Relaxed structures from a DFT study of an adlayer of CH on Si-terminated C54-TiSi2(111)

They can include metastable forms and reference structures, such as a clean host or a free molecule. Learned potentials proposed many of the starting structures, and made any amorphous part.

A slab (C15H15Si48Ti24), relaxed in rev-vdW-DF2 with the first 30 atoms held:
102
Lattice="11.8869 0 0 -3.2621 11.4608 0 0 0 22.5" pbc="T T F"
Si 0.07 2.651 6
Si 6.014 2.651 6
Si 2.945 6.471 6
Si 8.889 6.471 6
Si -0.123 10.292 6
Si 5.82 10.292 6
Si 3.042 1.896 6.934
Si 8.986 1.896 6.934
Si -0.026 5.716 6.934
Si 5.917 5.716 6.934
Si 2.849 9.536 6.934
Si 8.792 9.536 6.934
Ti 5.072 0.384 7.256
Ti 11.016 0.384 7.256
Ti 2.004 4.204 7.256
Ti 7.947 4.204 7.256
Ti -1.065 8.024 7.256
Ti 4.879 8.024 7.256
Ti -0.968 3.448 8.19
Ti 4.975 3.448 8.19
Ti 1.907 7.269 8.19
Ti 7.85 7.269 8.19
Ti -1.162 11.089 8.19
Ti 4.782 11.089 8.19
Si 1.062 1.936 8.512
Si 7.005 1.936 8.512
Si 3.937 5.757 8.512
Si 9.88 5.757 8.512
Si 0.868 9.577 8.512
Si 6.812 9.577 8.512
Si 9.912 1.205 9.416
Si 0.9 5.026 9.416
Si 3.774 8.846 9.416
Si 3.998 1.188 9.47
Si 6.872 5.009 9.47
Si -2.14 8.829 9.47
Si 2.897 3.407 9.648
Si 5.771 7.227 9.648
Si 8.646 11.047 9.648
Si 8.853 3.468 9.771
Si -0.159 7.289 9.771
Si 2.716 11.108 9.771
Si -0.173 2.603 10.415
Si 2.702 6.423 10.415
Si 5.576 10.242 10.415
Si 5.929 2.71 10.736
Si 8.803 6.53 10.737
Si -0.209 10.35 10.737
Ti 1.904 1.165 10.984
Ti 4.779 4.985 10.984
Ti 7.653 8.806 10.984
Ti 7.994 1.1 11.183
Ti -1.018 4.92 11.183
Ti 1.857 8.741 11.183
Ti 10.93 0.56 11.84
Ti 1.919 4.38 11.841
Ti 4.794 8.2 11.841
Ti 5.072 0.308 12.099
Ti 7.947 4.128 12.1
Ti -1.065 7.948 12.1
Si 3.849 2.826 12.301
Si 6.724 6.647 12.302
Si -2.29 10.466 12.3
Si 0.182 2.845 12.711
Si 3.057 6.665 12.711
Si 5.929 10.487 12.71
C 2.038 2.38 12.781
C 4.913 6.2 12.781
C 7.786 10.022 12.78
C 7.127 0.364 12.955
C 10.002 4.185 12.955
C 0.99 8.005 12.955
Si 9.338 2.348 13.22
Si 0.326 6.168 13.22
Si 3.199 9.988 13.22
Si 6.579 2.158 13.338
Si 9.453 5.979 13.339
Si 0.44 9.799 13.338
C 11.026 1.666 13.646
C 4.803 2.039 13.598
C 2.014 5.487 13.646
C 7.678 5.859 13.6
C 4.888 9.307 13.646
C -1.336 9.679 13.599
H 2.139 1.967 13.8
H 5.013 5.787 13.8
H 7.886 9.609 13.799
H 7.446 0.323 14.017
H 10.321 4.143 14.017
H 1.309 7.962 14.017
C 7.917 2.878 14.246
C -1.095 6.699 14.246
C 1.778 10.52 14.246
H 4.401 1.754 14.576
H 7.274 5.574 14.577
H -1.739 9.394 14.576
H 11.274 1.328 14.658
H 2.261 5.152 14.659
H 5.136 8.972 14.658
H 7.941 3.518 15.131
H -1.07 7.34 15.13
H 1.801 11.161 15.13

A slab (C15H15Si48Ti24), relaxed in rev-vdW-DF2 with the first 30 atoms held:
102
Lattice="11.8869 0 0 -3.2621 11.4608 0 0 0 22.5" pbc="T T F"
Si 0.07 2.651 6
Si 6.014 2.651 6
Si 2.945 6.471 6
Si 8.889 6.471 6
Si -0.123 10.292 6
Si 5.82 10.292 6
Si 3.042 1.896 6.934
Si 8.986 1.896 6.934
Si -0.026 5.716 6.934
Si 5.917 5.716 6.934
Si 2.849 9.536 6.934
Si 8.792 9.536 6.934
Ti 5.072 0.384 7.256
Ti 11.016 0.384 7.256
Ti 2.004 4.204 7.256
Ti 7.947 4.204 7.256
Ti -1.065 8.024 7.256
Ti 4.879 8.024 7.256
Ti -0.968 3.448 8.19
Ti 4.975 3.448 8.19
Ti 1.907 7.269 8.19
Ti 7.85 7.269 8.19
Ti -1.162 11.089 8.19
Ti 4.782 11.089 8.19
Si 1.062 1.936 8.512
Si 7.005 1.936 8.512
Si 3.937 5.757 8.512
Si 9.88 5.757 8.512
Si 0.868 9.577 8.512
Si 6.812 9.577 8.512
Si 3.986 1.179 9.419
Si 9.967 1.237 9.44
Si -2.166 8.829 9.438
Si 3.79 8.853 9.414
Si 0.976 5.022 9.452
Si 6.881 5.025 9.461
Si 2.956 3.44 9.706
Si 8.837 3.445 9.721
Si 5.781 7.247 9.68
Si -0.179 7.283 9.703
Si 2.692 11.11 9.737
Si 8.643 11.072 9.652
Si 5.596 10.305 10.428
Si 2.794 6.442 10.533
Si 5.867 2.594 10.565
Si -0.002 2.69 10.581
Si 8.772 6.558 10.659
Si -0.29 10.263 10.651
Ti 1.947 1.065 10.936
Ti 7.647 8.841 10.983
Ti -1.068 5.057 11.058
Ti 1.8 8.853 11.072
Ti 7.999 1.163 11.181
Ti 4.989 5 11.168
Ti 10.954 0.57 11.871
Ti 1.916 4.231 11.898
Ti 4.741 8.213 11.854
Ti 4.842 0.337 11.984
Ti 7.801 4.147 12.048
Ti -1.117 7.89 12.042
Si 4.142 2.931 12.267
Si 6.867 6.74 12.344
Si -2.267 10.437 12.332
H -0.802 4 12.688
C 9.957 4.145 12.701
Si 5.965 10.459 12.723
Si 3.317 6.21 12.758
C 0.88 8.033 12.849
C 7.794 10.015 12.801
C 6.813 0.547 12.892
C 2.753 1.831 12.851
Si 0.8 2.315 12.925
H 2.011 8.01 12.867
C 5.079 6.48 13.004
C 5.607 3.728 13.116
Si 3.126 10.122 13.118
Si 9.525 2.4 13.266
Si 0.443 6.254 13.286
Si 6.753 2.303 13.36
Si 9.563 5.767 13.487
C 7.786 5.86 13.625
C 4.774 9.456 13.65
C 11.199 1.597 13.72
C 2.036 5.419 13.743
Si 0.333 9.538 13.696
C -1.447 9.551 13.672
H 7.895 9.628 13.828
H 7.282 0.349 13.882
H 2.877 1.506 13.903
H 5.481 4.269 14.065
H 5.284 6.243 14.059
C 1.643 10.636 14.109
C -1.014 6.575 14.328
C 8.132 2.735 14.391
H -2.025 9.221 14.541
H 7.316 5.587 14.577
H 4.954 9.062 14.655
H 11.234 1.287 14.772
H 2.164 5.106 14.785
H 1.685 11.342 14.944
H 8.174 3.441 15.226
H -1.041 7.243 15.192

A slab (C15H15Si48Ti24), relaxed in rev-vdW-DF2 with the first 30 atoms held:
102
Lattice="11.8869 0 0 -3.2621 11.4608 0 0 0 22.5" pbc="T T F"
Si 0.07 2.651 6
Si 6.014 2.651 6
Si 2.945 6.471 6
Si 8.889 6.471 6
Si -0.123 10.292 6
Si 5.82 10.292 6
Si 3.042 1.896 6.934
Si 8.986 1.896 6.934
Si -0.026 5.716 6.934
Si 5.917 5.716 6.934
Si 2.849 9.536 6.934
Si 8.792 9.536 6.934
Ti 5.072 0.384 7.256
Ti 11.016 0.384 7.256
Ti 2.004 4.204 7.256
Ti 7.947 4.204 7.256
Ti -1.065 8.024 7.256
Ti 4.879 8.024 7.256
Ti -0.968 3.448 8.19
Ti 4.975 3.448 8.19
Ti 1.907 7.269 8.19
Ti 7.85 7.269 8.19
Ti -1.162 11.089 8.19
Ti 4.782 11.089 8.19
Si 1.062 1.936 8.512
Si 7.005 1.936 8.512
Si 3.937 5.757 8.512
Si 9.88 5.757 8.512
Si 0.868 9.577 8.512
Si 6.812 9.577 8.512
Si 4.001 1.205 9.446
Si 9.941 1.195 9.407
Si 0.898 5.016 9.421
Si 3.807 8.866 9.426
Si 6.857 5.017 9.46
Si -2.12 8.806 9.465
Si 5.762 7.237 9.646
Si 2.899 3.416 9.65
Si 8.836 3.487 9.742
Si 8.669 11.035 9.656
Si 2.679 11.088 9.701
Si -0.13 7.284 9.795
Si -0.18 2.577 10.43
Si 2.698 6.436 10.416
Si 5.665 10.289 10.503
Si 5.877 2.728 10.701
Si 8.817 6.498 10.733
Si -0.211 10.323 10.707
Ti 1.935 1.157 10.967
Ti 4.766 5.003 10.979
Ti 7.689 8.744 10.958
Ti 7.95 1.23 11.051
Ti -1.02 4.906 11.181
Ti 1.869 8.753 11.188
Ti 10.934 0.474 11.85
Ti 4.758 8.18 11.844
Ti 1.934 4.374 11.853
Ti 5.056 0.312 12.058
Ti 7.908 4.092 12.099
Ti -1.054 7.933 12.112
Si 3.9 2.855 12.339
Si 6.676 6.606 12.273
Si -2.144 10.506 12.348
C 7.029 0.378 12.691
Si 0.267 2.728 12.701
Si 2.897 6.782 12.727
H 8.148 0.298 12.812
C 2.109 2.332 12.782
C 4.819 6.252 12.773
C 8.055 9.796 12.821
Si 6.257 10.111 12.784
C 9.986 4.187 12.958
C 1.055 7.923 12.988
Si 9.4 2.355 13.173
Si 0.278 6.106 13.233
Si 9.399 5.954 13.344
Si 0.595 9.764 13.338
Si 3.306 10.093 13.286
Si 6.603 2.032 13.453
C 11.05 1.61 13.637
C 4.82 2.023 13.638
C 1.995 5.448 13.647
C 7.62 5.828 13.589
C -1.169 9.689 13.611
C 4.932 9.311 13.711
H 2.21 1.937 13.809
H 4.898 5.8 13.776
H 8.232 9.434 13.848
H 10.347 4.128 14.005
H 1.263 7.945 14.081
C -1.145 6.704 14.227
C 7.983 2.772 14.257
C 1.862 10.501 14.314
H 4.36 1.73 14.587
H 7.211 5.53 14.561
H -1.561 9.439 14.603
H 11.235 1.334 14.681
H 2.271 5.177 14.673
H 5.084 8.92 14.724
H -1.123 7.332 15.121
H 8.023 3.401 15.151
H 1.834 11.124 15.21

A slab (C16H16Si48Ti24), relaxed in rev-vdW-DF2 with the first 30 atoms held:
104
Lattice="11.8869 0 0 -3.2621 11.4608 0 0 0 22.5" pbc="T T F"
Si 0.07 2.651 6
Si 6.014 2.651 6
Si 2.945 6.471 6
Si 8.889 6.471 6
Si -0.123 10.292 6
Si 5.82 10.292 6
Si 3.042 1.896 6.934
Si 8.986 1.896 6.934
Si -0.026 5.716 6.934
Si 5.917 5.716 6.934
Si 2.849 9.536 6.934
Si 8.792 9.536 6.934
Ti 5.072 0.384 7.256
Ti 11.016 0.384 7.256
Ti 2.004 4.204 7.256
Ti 7.947 4.204 7.256
Ti -1.065 8.024 7.256
Ti 4.879 8.024 7.256
Ti -0.968 3.448 8.19
Ti 4.975 3.448 8.19
Ti 1.907 7.269 8.19
Ti 7.85 7.269 8.19
Ti -1.162 11.089 8.19
Ti 4.782 11.089 8.19
Si 1.062 1.936 8.512
Si 7.005 1.936 8.512
Si 3.937 5.757 8.512
Si 9.88 5.757 8.512
Si 0.868 9.577 8.512
Si 6.812 9.577 8.512
Si 3.964 1.267 9.324
Si 9.894 1.184 9.427
Si -2.091 8.843 9.412
Si 3.807 8.845 9.423
Si 6.837 5.033 9.482
Si 0.925 5.052 9.486
Si 8.676 11.032 9.606
Si 2.916 3.453 9.72
Si 8.881 3.467 9.725
Si 2.765 11.088 9.679
Si -0.15 7.294 9.762
Si 5.757 7.274 9.757
Si 5.904 2.599 10.543
Si -0.139 2.602 10.557
Si -0.232 10.347 10.59
Si 2.859 6.507 10.662
Si 8.819 6.481 10.652
Si 5.759 10.322 10.769
Ti 1.952 1.165 10.892
Ti 7.772 8.744 10.898
Ti 1.839 8.882 11.029
Ti 7.871 1.053 11.095
Ti 4.959 4.857 11.342
Ti -0.953 4.878 11.386
Ti 4.755 0.574 11.601
Ti 11.113 0.347 11.819
Ti 7.77 4.253 11.95
Ti 1.847 4.172 11.993
Ti 4.66 8.284 11.999
Ti -1.276 8.381 11.989
Si 9.732 2.487 12.203
Si 6.735 6.724 12.309
Si 0.852 6.781 12.344
C 8.788 9.655 12.796
Si 9.392 5.952 13.021
Si 6.905 9.866 12.955
Si -1.63 11.018 13.03
Si 3.16 1.934 13.08
Si 6.33 1.934 13.104
C 9.556 4.06 13.138
C 2.812 9.313 13.118
Si 0.589 2.066 13.205
C 6.272 3.745 13.21
C 0.293 3.91 13.185
Si 3.47 5.662 13.177
C 5.024 6.556 13.168
C -0.863 6.697 13.169
Si 1.179 10.197 13.179
C 3.59 3.772 13.278
Si 4.228 10.493 13.406
C 7.679 0.822 13.499
C 10.728 1.354 13.47
C 4.756 0.842 13.58
C 1.862 6.125 13.703
C 7.798 6.256 13.69
C -0.469 9.686 13.674
H 2.903 8.462 13.824
H 8.886 9.115 13.768
C 5.538 9.385 13.968
H 8.544 1.094 14.107
H -0.044 4.329 14.138
C 1.84 1.13 14.193
H 9.817 3.92 14.199
H 6.052 4.234 14.166
H -0.544 6.543 14.213
H 5.418 6.457 14.195
H 4.02 3.816 14.303
H 10.419 1.521 14.512
H 1.452 5.74 14.639
H 7.478 5.825 14.642
H 4.764 0.83 14.682
H -0.73 9.309 14.674
H 5.527 8.793 14.886
H 1.925 1.052 15.288

A slab (C16H16Si48Ti24), relaxed in rev-vdW-DF2 with the first 30 atoms held:
104
Lattice="11.8869 0 0 -3.2621 11.4608 0 0 0 22.5" pbc="T T F"
Si 0.07 2.651 6
Si 6.014 2.651 6
Si 2.945 6.471 6
Si 8.889 6.471 6
Si -0.123 10.292 6
Si 5.82 10.292 6
Si 3.042 1.896 6.934
Si 8.986 1.896 6.934
Si -0.026 5.716 6.934
Si 5.917 5.716 6.934
Si 2.849 9.536 6.934
Si 8.792 9.536 6.934
Ti 5.072 0.384 7.256
Ti 11.016 0.384 7.256
Ti 2.004 4.204 7.256
Ti 7.947 4.204 7.256
Ti -1.065 8.024 7.256
Ti 4.879 8.024 7.256
Ti -0.968 3.448 8.19
Ti 4.975 3.448 8.19
Ti 1.907 7.269 8.19
Ti 7.85 7.269 8.19
Ti -1.162 11.089 8.19
Ti 4.782 11.089 8.19
Si 1.062 1.936 8.512
Si 7.005 1.936 8.512
Si 3.937 5.757 8.512
Si 9.88 5.757 8.512
Si 0.868 9.577 8.512
Si 6.812 9.577 8.512
Si 4.025 1.198 9.392
Si 9.968 1.198 9.392
Si -2.126 8.85 9.431
Si 3.818 8.85 9.431
Si 0.923 5.045 9.477
Si 6.866 5.045 9.476
Si 2.727 11.07 9.638
Si 8.67 11.069 9.638
Si 2.913 3.469 9.718
Si 8.856 3.47 9.717
Si -0.184 7.271 9.72
Si 5.759 7.271 9.72
Si -0.039 2.659 10.576
Si 5.902 2.659 10.576
Si 2.845 6.541 10.683
Si 8.789 6.541 10.683
Si -0.274 10.337 10.683
Si 5.671 10.337 10.684
Ti 1.969 1.117 10.956
Ti 7.912 1.117 10.955
Ti 1.757 8.855 10.974
Ti 7.701 8.855 10.975
Ti -0.995 4.941 11.318
Ti 4.949 4.941 11.318
Ti 5.026 0.361 11.799
Ti 10.97 0.361 11.798
Si 3.872 2.59 11.948
Si 9.817 2.59 11.944
Ti -1.155 8.235 11.927
Ti 4.788 8.236 11.927
Ti 1.725 4.251 12.022
Ti 7.668 4.251 12.022
Si 0.831 6.743 12.353
Si 6.774 6.743 12.353
H 1.988 1.586 12.889
H 7.93 1.587 12.887
C 2.456 9.843 12.863
C 8.398 9.844 12.865
Si -1.76 10.571 12.932
Si 4.184 10.572 12.931
C 1.113 0.868 12.952
C 7.055 0.868 12.951
H 2.397 8.716 12.961
H 8.337 8.717 12.963
C 3.599 4.004 13.083
C 9.542 4.002 13.081
Si 3.434 5.892 13.066
Si 9.378 5.891 13.065
C -0.884 6.639 13.202
C 5.06 6.64 13.203
C 0.348 3.662 13.419
C 6.291 3.662 13.42
Si -0.137 1.891 13.727
Si 5.805 1.89 13.727
C 1.859 6.245 13.744
C 7.802 6.244 13.743
C -0.537 9.553 13.825
C 5.407 9.556 13.826
Si 1.068 10.427 13.94
Si 7.012 10.43 13.942
H 3.81 3.809 14.145
H 9.752 3.806 14.144
C 4.46 0.75 14.231
C 10.403 0.753 14.23
H 0.046 4.348 14.223
H 5.988 4.348 14.223
H -0.533 6.436 14.227
H 5.412 6.436 14.227
H 3.513 1.188 14.579
H 9.456 1.193 14.575
H 1.527 5.915 14.732
H 7.471 5.914 14.731
H -0.932 9.105 14.748
H 5.011 9.109 14.75

A slab (C16H16Si48Ti24), relaxed in rev-vdW-DF2 with the first 30 atoms held:
104
Lattice="11.8869 0 0 -3.2621 11.4608 0 0 0 22.5" pbc="T T F"
Si 0.07 2.651 6
Si 6.014 2.651 6
Si 2.945 6.471 6
Si 8.889 6.471 6
Si -0.123 10.292 6
Si 5.82 10.292 6
Si 3.042 1.896 6.934
Si 8.986 1.896 6.934
Si -0.026 5.716 6.934
Si 5.917 5.716 6.934
Si 2.849 9.536 6.934
Si 8.792 9.536 6.934
Ti 5.072 0.384 7.256
Ti 11.016 0.384 7.256
Ti 2.004 4.204 7.256
Ti 7.947 4.204 7.256
Ti -1.065 8.024 7.256
Ti 4.879 8.024 7.256
Ti -0.968 3.448 8.19
Ti 4.975 3.448 8.19
Ti 1.907 7.269 8.19
Ti 7.85 7.269 8.19
Ti -1.162 11.089 8.19
Ti 4.782 11.089 8.19
Si 1.062 1.936 8.512
Si 7.005 1.936 8.512
Si 3.937 5.757 8.512
Si 9.88 5.757 8.512
Si 0.868 9.577 8.512
Si 6.812 9.577 8.512
Si 3.968 1.211 9.396
Si 9.912 1.211 9.396
Si -2.116 8.839 9.391
Si 3.827 8.84 9.391
Si 0.902 5.031 9.476
Si 6.845 5.031 9.476
Si 2.911 3.437 9.707
Si 8.855 3.437 9.707
Si -0.191 7.268 9.73
Si 5.753 7.268 9.73
Si 2.772 11.06 9.665
Si 8.716 11.06 9.665
Si -0.117 2.597 10.58
Si 5.826 2.597 10.58
Si 2.853 6.496 10.635
Si 8.797 6.496 10.635
Si -0.247 10.359 10.712
Si 5.697 10.359 10.713
Ti 1.783 8.762 10.867
Ti 7.726 8.762 10.867
Ti 1.964 1.138 11.041
Ti 7.907 1.138 11.041
Ti -0.968 4.907 11.361
Ti 4.976 4.907 11.361
Ti 4.997 0.425 11.756
Ti 10.941 0.424 11.756
Ti -1.304 8.303 11.944
Ti 4.639 8.303 11.944
Ti 1.797 4.301 11.96
Ti 7.74 4.301 11.961
Si 3.758 2.515 12.238
Si 9.702 2.515 12.237
Si 0.814 6.808 12.316
Si 6.758 6.808 12.316
C 2.751 9.506 12.799
C 8.695 9.507 12.798
Si 0.911 9.906 12.932
Si 6.854 9.906 12.932
Si 3.437 5.954 13.031
Si 9.381 5.954 13.031
Si -1.74 10.716 13.014
Si 4.203 10.714 13.016
Si 0.57 2.112 13.116
Si 6.513 2.111 13.117
C 3.626 4.089 13.131
C 9.57 4.089 13.132
C -0.879 6.69 13.172
C 5.064 6.689 13.172
C 0.405 3.94 13.278
C 6.349 3.939 13.278
C 4.811 1.367 13.473
C 10.754 1.367 13.473
C 1.836 0.952 13.569
C 7.779 0.95 13.569
C 1.861 6.319 13.701
C 7.804 6.319 13.701
H 2.817 8.882 13.721
H 8.761 8.883 13.721
C -0.582 9.487 13.781
C 5.362 9.486 13.782
H 2.712 1.092 14.2
H 8.655 1.091 14.2
H 3.876 3.951 14.195
H 9.82 3.95 14.195
H 0.011 4.318 14.225
H 5.954 4.317 14.225
H -0.545 6.517 14.207
H 5.399 6.516 14.206
H 4.576 1.535 14.533
H 10.52 1.536 14.533
H 1.523 5.916 14.658
H 7.466 5.916 14.658
H -0.739 9.13 14.803
H 5.206 9.127 14.803

A slab (C16H16Si48Ti24), relaxed in rev-vdW-DF2 with the first 30 atoms held:
104
Lattice="11.8869 0 0 -3.2621 11.4608 0 0 0 22.5" pbc="T T F"
Si 0.07 2.651 6
Si 6.014 2.651 6
Si 2.945 6.471 6
Si 8.889 6.471 6
Si -0.123 10.292 6
Si 5.82 10.292 6
Si 3.042 1.896 6.934
Si 8.986 1.896 6.934
Si -0.026 5.716 6.934
Si 5.917 5.716 6.934
Si 2.849 9.536 6.934
Si 8.792 9.536 6.934
Ti 5.072 0.384 7.256
Ti 11.016 0.384 7.256
Ti 2.004 4.204 7.256
Ti 7.947 4.204 7.256
Ti -1.065 8.024 7.256
Ti 4.879 8.024 7.256
Ti -0.968 3.448 8.19
Ti 4.975 3.448 8.19
Ti 1.907 7.269 8.19
Ti 7.85 7.269 8.19
Ti -1.162 11.089 8.19
Ti 4.782 11.089 8.19
Si 1.062 1.936 8.512
Si 7.005 1.936 8.512
Si 3.937 5.757 8.512
Si 9.88 5.757 8.512
Si 0.868 9.577 8.512
Si 6.812 9.577 8.512
Si 4.031 1.189 9.378
Si 9.982 1.197 9.408
Si 0.907 5.078 9.436
Si -2.157 8.843 9.418
Si 3.814 8.833 9.417
Si 6.855 5.029 9.471
Si 2.735 11.055 9.633
Si 2.903 3.479 9.747
Si 8.85 3.456 9.707
Si -0.209 7.298 9.709
Si 5.759 7.265 9.705
Si 8.664 11.077 9.667
Si 5.913 2.628 10.587
Si 2.874 6.542 10.606
Si 0.021 2.76 10.655
Si 8.714 6.512 10.657
Si -0.267 10.292 10.718
Si 5.738 10.357 10.777
Ti 1.969 1.091 10.913
Ti 1.765 8.817 10.941
Ti 7.91 1.109 10.952
Ti 7.704 8.82 11.004
Ti -1.093 5.039 11.141
Ti 4.922 4.91 11.279
Ti 5.037 0.33 11.789
Ti 11.066 0.524 11.827
Si 3.842 2.569 11.869
Si 9.799 2.629 11.898
Ti -1.308 8.213 11.934
Ti 4.753 8.179 11.896
Ti 7.676 4.208 12.029
Si 0.762 6.679 12.208
Si 6.736 6.71 12.374
C 1.127 0.808 12.921
H 2.08 1.415 12.928
H 7.985 1.526 12.925
Si 3.344 5.785 12.944
H 2.436 8.665 12.916
C 8.729 9.358 12.893
C 2.516 9.793 12.852
Si -1.651 10.496 12.922
Si 4.236 10.527 12.933
C 7.101 0.823 12.986
C 3.389 3.899 13.036
C 9.648 4.01 13.05
Ti 1.193 4.059 13.028
Si 9.347 5.828 13.072
C -0.902 6.574 13.145
C 4.968 6.558 13.171
C 6.257 3.628 13.383
Si 7.107 10.112 13.498
H 8.939 8.51 13.591
Si 5.825 1.861 13.703
C 1.734 6.056 13.659
C 7.763 6.175 13.745
C 5.448 9.404 13.723
C -0.444 9.528 13.869
Si 1.158 10.392 13.95
H 10.086 3.758 14.03
C 10.534 0.357 14.146
H 3.766 3.72 14.06
C 4.499 0.717 14.217
Si 0.059 1.47 14.23
H 5.913 4.315 14.168
H -0.535 6.332 14.155
H 5.316 6.37 14.2
H 9.581 0.686 14.582
H 3.548 1.135 14.578
C 0.458 3.157 14.624
H 7.436 5.789 14.713
H 1.544 6.374 14.69
H 5.156 8.996 14.702
H -0.845 9.093 14.796
H 0.08 3.652 15.529

A slab (C17H17Si48Ti24), relaxed in rev-vdW-DF2 with the first 30 atoms held:
106
Lattice="11.8869 0 0 -3.2621 11.4608 0 0 0 22.5" pbc="T T F"
Si 0.07 2.651 6
Si 6.014 2.651 6
Si 2.945 6.471 6
Si 8.889 6.471 6
Si -0.123 10.292 6
Si 5.82 10.292 6
Si 3.042 1.896 6.934
Si 8.986 1.896 6.934
Si -0.026 5.716 6.934
Si 5.917 5.716 6.934
Si 2.849 9.536 6.934
Si 8.792 9.536 6.934
Ti 5.072 0.384 7.256
Ti 11.016 0.384 7.256
Ti 2.004 4.204 7.256
Ti 7.947 4.204 7.256
Ti -1.065 8.024 7.256
Ti 4.879 8.024 7.256
Ti -0.968 3.448 8.19
Ti 4.975 3.448 8.19
Ti 1.907 7.269 8.19
Ti 7.85 7.269 8.19
Ti -1.162 11.089 8.19
Ti 4.782 11.089 8.19
Si 1.062 1.936 8.512
Si 7.005 1.936 8.512
Si 3.937 5.757 8.512
Si 9.88 5.757 8.512
Si 0.868 9.577 8.512
Si 6.812 9.577 8.512
Si 4.015 1.21 9.433
Si 9.938 1.205 9.422
Si 0.865 5.041 9.427
Si -2.081 8.843 9.414
Si 3.809 8.821 9.447
Si 6.867 5.05 9.518
Si 2.898 3.419 9.625
Si 2.722 11.038 9.598
Si 8.879 3.44 9.721
Si 8.717 11.085 9.696
Si -0.157 7.3 9.81
Si 5.77 7.256 9.791
Si 2.833 6.451 10.518
Si -0.141 2.535 10.564
Si 5.823 2.728 10.561
Si 8.811 6.478 10.662
Si 5.581 10.304 10.685
Si -0.226 10.403 10.697
Ti 7.73 8.765 10.831
Ti 7.879 1.205 10.937
Ti 1.986 1.212 11.05
Ti 1.803 8.796 11.018
Ti -0.963 4.879 11.351
Ti 4.941 5.014 11.458
Ti 5.276 0.392 11.818
Ti 10.804 0.381 11.809
Ti 1.881 4.248 11.818
Ti 7.886 4.222 12.006
Ti -1.375 8.385 12.019
Si 0.737 6.675 12.119
Si 3.862 2.632 12.242
Ti 4.239 8.306 12.201
Si 6.763 6.925 12.351
C 8.605 9.655 12.745
Si 6.695 9.601 12.817
C 2.644 10.043 12.932
Si 0.752 10.08 12.915
Si -1.834 10.862 12.931
Si 9.164 2.065 13.13
Si 0.394 2.225 13.086
C 0.396 4.059 13.129
C 6.203 4.062 13.093
C 5.074 6.636 13.107
C 2.179 7.374 13.058
Si 4.302 11.197 13.141
Si 6.564 2.206 13.226
C 3.403 4.238 13.184
Si 9.459 5.848 13.168
C -0.82 6.699 13.2
C 1.834 1.159 13.316
C 9.564 3.959 13.274
C 4.823 1.581 13.449
C 10.781 1.255 13.626
Si 3.378 6.078 13.662
C 7.833 6.289 13.677
H 8.659 9.159 13.747
C -0.711 9.662 13.807
C 5.197 9.682 13.769
H 1.824 7.884 13.978
H 2.696 9.608 13.95
H 2.604 1.32 14.076
H 5.885 4.438 14.075
H 0.22 4.515 14.112
H 5.457 6.496 14.138
H 3.774 3.907 14.17
H 10.095 3.932 14.241
H -0.401 6.632 14.223
C 7.817 1.303 14.254
H 4.513 1.478 14.497
H 7.446 5.891 14.621
H 10.837 0.986 14.69
H 5.055 9.369 14.812
H -0.86 9.389 14.855
H 7.891 1.28 15.353
C 3.249 6.302 15.458
H 2.431 5.739 15.955

A slab (C17H17Si48Ti24), relaxed in rev-vdW-DF2 with the first 30 atoms held:
106
Lattice="11.8869 0 0 -3.2621 11.4608 0 0 0 22.5" pbc="T T F"
Si 0.07 2.651 6
Si 6.014 2.651 6
Si 2.945 6.471 6
Si 8.889 6.471 6
Si -0.123 10.292 6
Si 5.82 10.292 6
Si 3.042 1.896 6.934
Si 8.986 1.896 6.934
Si -0.026 5.716 6.934
Si 5.917 5.716 6.934
Si 2.849 9.536 6.934
Si 8.792 9.536 6.934
Ti 5.072 0.384 7.256
Ti 11.016 0.384 7.256
Ti 2.004 4.204 7.256
Ti 7.947 4.204 7.256
Ti -1.065 8.024 7.256
Ti 4.879 8.024 7.256
Ti -0.968 3.448 8.19
Ti 4.975 3.448 8.19
Ti 1.907 7.269 8.19
Ti 7.85 7.269 8.19
Ti -1.162 11.089 8.19
Ti 4.782 11.089 8.19
Si 1.062 1.936 8.512
Si 7.005 1.936 8.512
Si 3.937 5.757 8.512
Si 9.88 5.757 8.512
Si 0.868 9.577 8.512
Si 6.812 9.577 8.512
Si 4.015 1.21 9.43
Si 9.938 1.205 9.421
Si 0.86 5.042 9.421
Si -2.082 8.844 9.415
Si 3.81 8.819 9.448
Si 6.865 5.049 9.521
Si 2.897 3.415 9.621
Si 2.724 11.036 9.6
Si 8.879 3.441 9.723
Si 8.717 11.086 9.697
Si -0.156 7.303 9.81
Si 5.768 7.256 9.792
Si 2.836 6.451 10.518
Si -0.142 2.536 10.565
Si 5.823 2.73 10.562
Si 8.81 6.479 10.665
Si 5.588 10.309 10.686
Si -0.228 10.4 10.694
Ti 7.728 8.763 10.833
Ti 7.88 1.205 10.934
Ti 1.985 1.212 11.048
Ti 1.809 8.797 11.02
Ti -0.966 4.885 11.349
Ti 4.944 5.014 11.468
Ti 5.269 0.4 11.812
Ti 10.808 0.385 11.81
Ti 1.867 4.248 11.807
Ti 7.887 4.224 12.011
Ti -1.373 8.384 12.019
Si 0.736 6.679 12.116
Si 3.854 2.615 12.239
Ti 4.245 8.288 12.213
Si 6.756 6.922 12.356
Si 6.699 9.606 12.819
C 8.607 9.653 12.75
C 2.65 10.037 12.919
Si 0.754 10.091 12.911
Si -1.833 10.862 12.935
C 2.19 7.379 13.043
Si 9.165 2.067 13.128
Si 0.398 2.229 13.09
C 0.405 4.062 13.136
C 6.209 4.052 13.104
C 5.061 6.624 13.144
Si 4.303 11.191 13.128
Si 6.565 2.199 13.223
C 3.407 4.209 13.156
Si 9.464 5.851 13.174
C -0.815 6.7 13.203
C 1.837 1.16 13.316
C 9.57 3.962 13.275
C 4.824 1.566 13.451
C 10.783 1.259 13.627
Si 3.336 6.034 13.649
C 7.835 6.291 13.679
H 8.663 9.153 13.75
C -0.705 9.663 13.805
C 5.2 9.682 13.772
H 2.688 9.617 13.944
H 1.826 7.878 13.967
H 2.605 1.319 14.079
H 5.887 4.42 14.087
H 0.263 4.521 14.122
H 5.484 6.441 14.147
C 7.82 1.295 14.248
H 3.702 3.895 14.176
H 10.109 3.933 14.238
H -0.379 6.616 14.219
H 4.515 1.488 14.501
H 7.454 5.884 14.622
H 10.839 0.999 14.693
H 5.079 9.409 14.828
H -0.851 9.382 14.851
H 7.893 1.268 15.346
C 2.8 5.987 15.381
H 3.35 6.636 16.095
